Relaxed crystal structures

HoFe4Al8 (I4/mmm), relaxed in r2SCAN:
{"group": "I4/mmm", "cell": {"a": 8.695, "c": 4.993}, "sites": [["Ho", "2a", 0, 0, 0], ["Fe", "8f", 0.25, 0.25, 0.25], ["Al", "8i", 0.3411, 0, 0], ["Al", "8j", 0.2781, 0.5, 0]]}

LaFe4Ga8 (I4/mmm), relaxed in r2SCAN:
{"group": "I4/mmm", "cell": {"a": 8.884, "c": 5.073}, "sites": [["La", "2a", 0, 0, 0], ["Fe", "8f", 0.25, 0.25, 0.25], ["Ga", "8i", 0.3449, 0, 0], ["Ga", "8j", 0.2648, 0.5, 0]]}

YFe4Ga8 (I4/mmm), relaxed in r2SCAN:
{"group": "I4/mmm", "cell": {"a": 8.714, "c": 5.065}, "sites": [["Y", "2a", 0, 0, 0], ["Fe", "8f", 0.25, 0.25, 0.25], ["Ga", "8i", 0.3411, 0, 0], ["Ga", "8j", 0.2732, 0.5, 0]]}

LaFe4Al8 (P1), relaxed in r2SCAN:
{"group": "P1", "cell": {"a": 6.858, "b": 6.857, "c": 6.82, "alpha": 98.16, "beta": 98.05, "gamma": 137.22}, "sites": [["La", "1a", 0, 0, 0], ["Fe", "1a", -0.0024, 0.3511, 0.3474], ["Fe", "1a", 0.0005, -0.0003, 0.4978], ["Fe", "1a", 0.508, 0.001, -0.0006], ["Fe", "1a", -0.0012, 0.4947, 0], ["Al", "1a", 0.4901, 0.4942, 0.4919], ["Al", "1a", 0.0089, 0.649, 0.653], ["Al", "1a", 0.3527, -0.0092, 0.3406], ["Al", "1a", 0.6446, -0.0002, 0.6497], ["Al", "1a", 0.496, 0.2637, 0.7788], ["Al", "1a", 0.5089, 0.7447, 0.2243], ["Al", "1a", 0.2578, 0.4896, 0.7723], ["Al", "1a", 0.7426, 0.5002, 0.2225]]}

LaFe4Al8 (P1), relaxed in r2SCAN:
{"group": "P1", "cell": {"a": 8.933, "b": 8.937, "c": 5.017, "alpha": 90.6, "beta": 90.39, "gamma": 90.58}, "sites": [["La", "1a", 0, 0, 0], ["La", "1a", 0.5061, 0.5056, 0.5139], ["Fe", "1a", 0.3493, 0.0024, 0.0008], ["Fe", "1a", 0.2514, 0.2494, 0.2527], ["Fe", "1a", 0.2519, 0.2501, 0.7592], ["Fe", "1a", 0.252, 0.7538, 0.257], ["Fe", "1a", 0.2509, 0.757, 0.7623], ["Fe", "1a", 0.7497, 0.2522, 0.2567], ["Fe", "1a", 0.7497, 0.253, 0.7576], ["Fe", "1a", 0.7511, 0.7519, 0.2612], ["Al", "1a", 0.7518, 0.7528, 0.7612], ["Al", "1a", 0.6468, 0.011, 0.0097], ["Al", "1a", -0.0005, 0.3466, 0.0074], ["Al", "1a", 0.0087, 0.6508, 0.0109], ["Al", "1a", 0.8526, 0.4934, 0.5065], ["Al", "1a", 0.1599, 0.5017, 0.507], ["Al", "1a", 0.4933, 0.8556, 0.5106], ["Al", "1a", 0.5014, 0.1569, 0.5069], ["Al", "1a", 0.2788, 0.5018, 0.0108], ["Al", "1a", 0.7291, 0.4949, 0.0217], ["Al", "1a", 0.4987, 0.2742, 0.0102], ["Al", "1a", 0.4935, 0.7356, 0.0236], ["Al", "1a", 0.7721, 0.0098, 0.4939], ["Al", "1a", 0.2344, 0.0036, 0.5004], ["Al", "1a", 0.0078, 0.7737, 0.4944], ["Al", "1a", 0.0012, 0.2269, 0.5034]]}

SmFe4Al8 (P1), relaxed in r2SCAN:
{"group": "P1", "cell": {"a": 8.817, "b": 8.827, "c": 5.003, "alpha": 90.42, "beta": 90.3, "gamma": 90.33}, "sites": [["Sm", "1a", 0, 0, 0], ["Sm", "1a", 0.5046, 0.5038, 0.5108], ["Fe", "1a", 0.3458, 0.0014, 0.0003], ["Fe", "1a", 0.2503, 0.2489, 0.2507], ["Fe", "1a", 0.251, 0.2497, 0.7581], ["Fe", "1a", 0.2511, 0.7524, 0.2547], ["Fe", "1a", 0.2499, 0.7557, 0.7602], ["Fe", "1a", 0.7489, 0.2515, 0.2549], ["Fe", "1a", 0.749, 0.252, 0.7558], ["Fe", "1a", 0.7503, 0.7512, 0.2582], ["Al", "1a", 0.7507, 0.7517, 0.7579], ["Al", "1a", 0.6479, 0.0096, 0.0113], ["Al", "1a", -0.0024, 0.3441, 0.0046], ["Al", "1a", 0.0074, 0.6526, 0.0122], ["Al", "1a", 0.8492, 0.4928, 0.5009], ["Al", "1a", 0.1605, 0.5016, 0.5059], ["Al", "1a", 0.4925, 0.8518, 0.5038], ["Al", "1a", 0.5007, 0.1578, 0.5062], ["Al", "1a", 0.2815, 0.5011, 0.0084], ["Al", "1a", 0.7216, 0.4949, 0.0191], ["Al", "1a", 0.4982, 0.2767, 0.0085], ["Al", "1a", 0.4936, 0.7283, 0.0203], ["Al", "1a", 0.7767, 0.0082, 0.4929], ["Al", "1a", 0.2297, 0.0027, 0.4999], ["Al", "1a", 0.0063, 0.7791, 0.4931], ["Al", "1a", 0.0004, 0.2226, 0.5019]]}

LaFe4Al8 (P1), relaxed in r2SCAN:
{"group": "P1", "cell": {"a": 6.799, "b": 6.825, "c": 10.037, "alpha": 111.66, "beta": 112.35, "gamma": 81.81}, "sites": [["La", "1a", 0, 0, 0], ["La", "1a", 0.0067, -0.0002, 0.5083], ["Fe", "1a", 0.3525, 0.6569, 0.0082], ["Fe", "1a", 0.4956, -0.0008, 0.0034], ["Fe", "1a", 0.5009, -0.0022, 0.2514], ["Fe", "1a", 0.5064, 0.0019, 0.5067], ["Fe", "1a", 0.0012, 0.5042, 0.0062], ["Fe", "1a", 0.0021, 0.5016, 0.2542], ["Fe", "1a", 0.0034, 0.501, 0.5029], ["Fe", "1a", 0.0021, 0.5034, 0.7552], ["Al", "1a", 0.5005, 0.0008, 0.7541], ["Al", "1a", 0.3429, 0.64, 0.4953], ["Al", "1a", 0.6579, 0.3649, 0.0124], ["Al", "1a", 0.6548, 0.3447, 0.5016], ["Al", "1a", 0.3475, 0.3523, 0.1804], ["Al", "1a", 0.3445, 0.3575, 0.6752], ["Al", "1a", 0.6549, 0.6446, 0.8368], ["Al", "1a", 0.6557, 0.6525, 0.3231], ["Al", "1a", 0.7777, 0.2285, 0.2535], ["Al", "1a", 0.7816, 0.2355, 0.7527], ["Al", "1a", 0.2321, 0.772, 0.2517], ["Al", "1a", 0.2245, 0.7623, 0.7591], ["Al", "1a", 0.7773, 0.7816, 0.1436], ["Al", "1a", 0.7741, 0.7588, 0.6294], ["Al", "1a", 0.227, 0.2476, 0.8773], ["Al", "1a", 0.2257, 0.2229, 0.3655]]}
